Relaxed structures from a DFT study of a free-standing (001) film of 6 cation layers cut from tetragonal (P42/nmc) HfO2; indexed on a 3.6 × 3.6 × 5.2 Å cell, 1×2 cell, bare

They can include metastable forms, forms that only their symmetry keeps from distorting, and reference structures, such as a clean host or a free molecule. Many lattices were held, and may come from another functional. Learned potentials proposed many of the starting structures, and made any amorphous part.

A film (24 Hf and 48 O atoms), relaxed in r2SCAN+rVV10:
72
Lattice="5.0421 0 0 0 10.0841 0 0 0 28.9" pbc="T T F"
O 1.24 1.283 6.983
O 3.761 3.804 6.983
O 1.24 6.325 6.983
O 3.761 8.846 6.983
Hf 2.5 0.023 7.924
Hf 5.021 2.544 7.924
Hf 2.5 5.066 7.924
Hf 5.021 7.587 7.924
O 3.763 1.281 8.857
O 1.242 3.802 8.857
O 3.763 6.323 8.857
O 1.242 8.844 8.857
O 1.253 1.269 9.579
O 3.774 3.79 9.579
O 1.253 6.311 9.579
O 3.774 8.832 9.579
Hf 2.548 2.496 10.548
Hf 0.027 5.017 10.548
Hf 2.548 7.538 10.548
Hf 0.027 10.059 10.548
O 3.804 1.238 11.543
O 1.283 3.759 11.543
O 3.805 6.28 11.543
O 1.283 8.801 11.543
O 1.286 1.236 12.15
O 3.807 3.757 12.15
O 1.286 6.278 12.15
O 3.807 8.799 12.15
Hf 0.024 2.496 13.152
Hf 2.545 5.017 13.152
Hf 0.024 7.538 13.152
Hf 2.545 10.059 13.152
O 3.809 1.232 14.161
O 1.288 3.753 14.161
O 3.809 6.274 14.161
O 1.288 8.795 14.161
O 1.288 1.232 14.739
O 3.809 3.753 14.739
O 1.288 6.274 14.739
O 3.809 8.795 14.739
Hf 2.546 2.495 15.748
Hf 0.025 5.016 15.748
Hf 2.546 7.537 15.748
Hf 0.025 10.058 15.748
O 3.804 1.232 16.75
O 1.283 3.753 16.75
O 3.804 6.274 16.75
O 1.283 8.795 16.75
O 1.281 1.235 17.357
O 3.802 3.756 17.357
O 1.281 6.277 17.357
O 3.802 8.798 17.357
Hf 0.026 2.494 18.351
Hf 2.547 5.015 18.351
Hf 0.026 7.537 18.351
Hf 2.547 10.058 18.351
O 3.771 1.27 19.321
O 1.25 3.791 19.321
O 3.771 6.313 19.321
O 1.25 8.833 19.321
O 1.238 1.282 20.044
O 3.759 3.803 20.043
O 1.238 6.324 20.044
O 3.759 8.845 20.044
Hf 5.019 0.022 20.976
Hf 2.498 2.543 20.976
Hf 5.019 5.064 20.976
Hf 2.498 7.585 20.976
O 3.759 1.282 21.917
O 1.238 3.803 21.917
O 3.759 6.324 21.917
O 1.238 8.845 21.917

A film (24 Hf and 48 O atoms), relaxed in r2SCAN+rVV10:
72
Lattice="5.0421 0 0 0 10.0841 0 0 0 28.9" pbc="T T F"
O 1.371 1.187 6.978
O 3.892 3.708 6.978
O 1.371 6.229 6.978
O 3.892 8.75 6.978
Hf 0.111 2.446 7.918
Hf 2.632 4.967 7.918
Hf 0.111 7.488 7.918
Hf 2.632 10.009 7.918
O 3.895 1.183 8.85
O 1.374 3.704 8.85
O 3.895 6.225 8.85
O 1.374 8.746 8.85
O 1.36 1.196 9.574
O 3.881 3.717 9.574
O 1.36 6.238 9.574
O 3.881 8.759 9.574
Hf 2.572 2.507 10.543
Hf 0.051 5.028 10.543
Hf 2.572 7.549 10.543
Hf 0.051 10.07 10.543
O 3.83 1.236 11.536
O 1.309 3.757 11.536
O 3.83 6.278 11.536
O 1.309 8.799 11.536
O 1.302 1.236 12.143
O 3.823 3.757 12.143
O 1.302 6.278 12.143
O 3.823 8.799 12.143
Hf 0.034 2.488 13.145
Hf 2.555 5.009 13.145
Hf 0.033 7.53 13.145
Hf 2.555 10.051 13.145
O 3.813 1.231 14.153
O 1.292 3.752 14.153
O 3.813 6.273 14.153
O 1.292 8.794 14.153
O 1.29 1.23 14.732
O 3.811 3.751 14.732
O 1.29 6.272 14.732
O 3.811 8.793 14.732
Hf 2.549 2.494 15.74
Hf 0.028 5.015 15.74
Hf 2.549 7.536 15.74
Hf 0.029 10.057 15.74
O 3.797 1.221 16.74
O 1.276 3.742 16.74
O 3.797 6.263 16.74
O 1.276 8.784 16.74
O 1.266 1.224 17.351
O 3.787 3.745 17.351
O 1.266 6.266 17.352
O 3.787 8.787 17.351
Hf 0.015 2.473 18.34
Hf 2.536 4.994 18.34
Hf 0.015 7.515 18.34
Hf 2.536 10.036 18.34
O 3.691 1.319 19.304
O 1.17 3.84 19.305
O 3.691 6.361 19.305
O 1.17 8.882 19.305
O 1.104 1.385 20.062
O 3.624 3.906 20.062
O 1.103 6.427 20.062
O 3.625 8.948 20.062
Hf 4.821 0.188 20.987
Hf 2.3 2.709 20.987
Hf 4.821 5.23 20.987
Hf 2.3 7.751 20.987
O 3.576 1.434 21.922
O 1.054 3.955 21.922
O 3.576 6.476 21.922
O 1.055 8.997 21.922

A film (24 Hf and 48 O atoms), relaxed in r2SCAN+rVV10:
72
Lattice="5.0421 0 0 0 10.0841 0 0 0 29.3" pbc="T T F"
O 1.546 0.918 7.039
O 4.232 3.155 7.014
O 4.312 6.022 7.075
O 4.085 8.979 7.263
Hf 3.383 4.562 8.031
Hf 0.405 2.082 8.087
Hf 2.686 9.919 8.201
Hf 4.788 7.456 8.332
O 1.774 3.448 8.664
O 1.553 8.383 8.755
O 3.936 1.129 9.24
O 3.54 6.105 9.502
O 0.968 6.213 9.648
O 1.386 1.059 9.731
O 4.2 3.639 9.749
O 3.932 8.645 9.939
Hf 2.534 2.547 10.534
Hf 2.294 7.415 10.589
Hf 4.942 0.106 10.917
Hf 4.875 5.208 10.961
O 1.632 4.107 11.418
O 1.567 9.093 11.489
O 3.652 1.461 11.885
O 3.611 6.546 12.022
O 1.113 1.419 12.239
O 1.091 6.441 12.244
O 4.092 4.052 12.58
O 4.15 9.182 12.637
Hf 2.359 0.059 13.192
Hf 2.366 5.108 13.228
Hf 4.883 2.418 13.531
Hf 4.863 7.503 13.555
O 1.592 3.458 14.087
O 1.619 8.496 14.1
O 3.612 1.075 14.538
O 3.624 6.099 14.573
O 1.092 1.088 14.84
O 1.096 6.133 14.837
O 4.116 3.459 15.247
O 4.12 8.496 15.269
Hf 2.359 2.442 15.83
Hf 2.353 7.48 15.846
Hf 4.869 0.079 16.156
Hf 4.867 5.116 16.155
O 1.591 4.09 16.718
O 1.584 9.132 16.726
O 3.615 1.432 17.139
O 3.62 6.475 17.153
O 1.086 1.409 17.5
O 1.09 6.451 17.5
O 4.086 4.08 17.868
O 4.085 9.126 17.873
Hf 2.362 0.05 18.474
Hf 2.365 5.091 18.473
Hf 4.866 2.454 18.777
Hf 4.864 7.496 18.778
O 1.499 3.519 19.382
O 1.499 8.562 19.385
O 3.605 1.131 19.703
O 3.605 6.17 19.707
O 1.068 1.152 20.252
O 1.067 6.195 20.254
O 3.94 3.554 20.482
O 3.939 8.595 20.484
Hf 2.389 2.474 21.179
Hf 2.388 7.515 21.181
Hf 4.841 0.033 21.351
Hf 4.839 5.077 21.352
O 1.214 3.805 22.092
O 1.214 8.847 22.094
O 3.567 1.227 22.283
O 3.566 6.27 22.286
